Relaxed crystal structures

CoFe4O8 (R3m), relaxed in r2SCAN+U:
{"group": "R3m", "cell": {"a": 5.914, "c": 14.034}, "sites": [["Co", "3a", 0, 0, 0.384], ["Fe", "3a", 0, 0, 0.6209], ["Fe", "9b", 0.4976, 0.5024, 0.5043], ["O", "3a", 0, 0, 0.2486], ["O", "3a", 0, 0, 0.757], ["O", "9b", 0.1682, 0.8318, 0.0927], ["O", "9b", 0.8373, 0.1627, 0.9099]]}

NiCoFeO4 (Imma), relaxed in r2SCAN+U:
{"group": "Imma", "cell": {"a": 5.782, "b": 5.772, "c": 8.254}, "sites": [["Fe", "4e", 0, 0.25, 0.8836], ["Ni", "4b", 0, 0, 0.5], ["Co", "4c", 0.25, 0.25, 0.25], ["O", "8h", 0, 0.4755, 0.252], ["O", "8i", 0.2589, 0.25, 0.018]]}
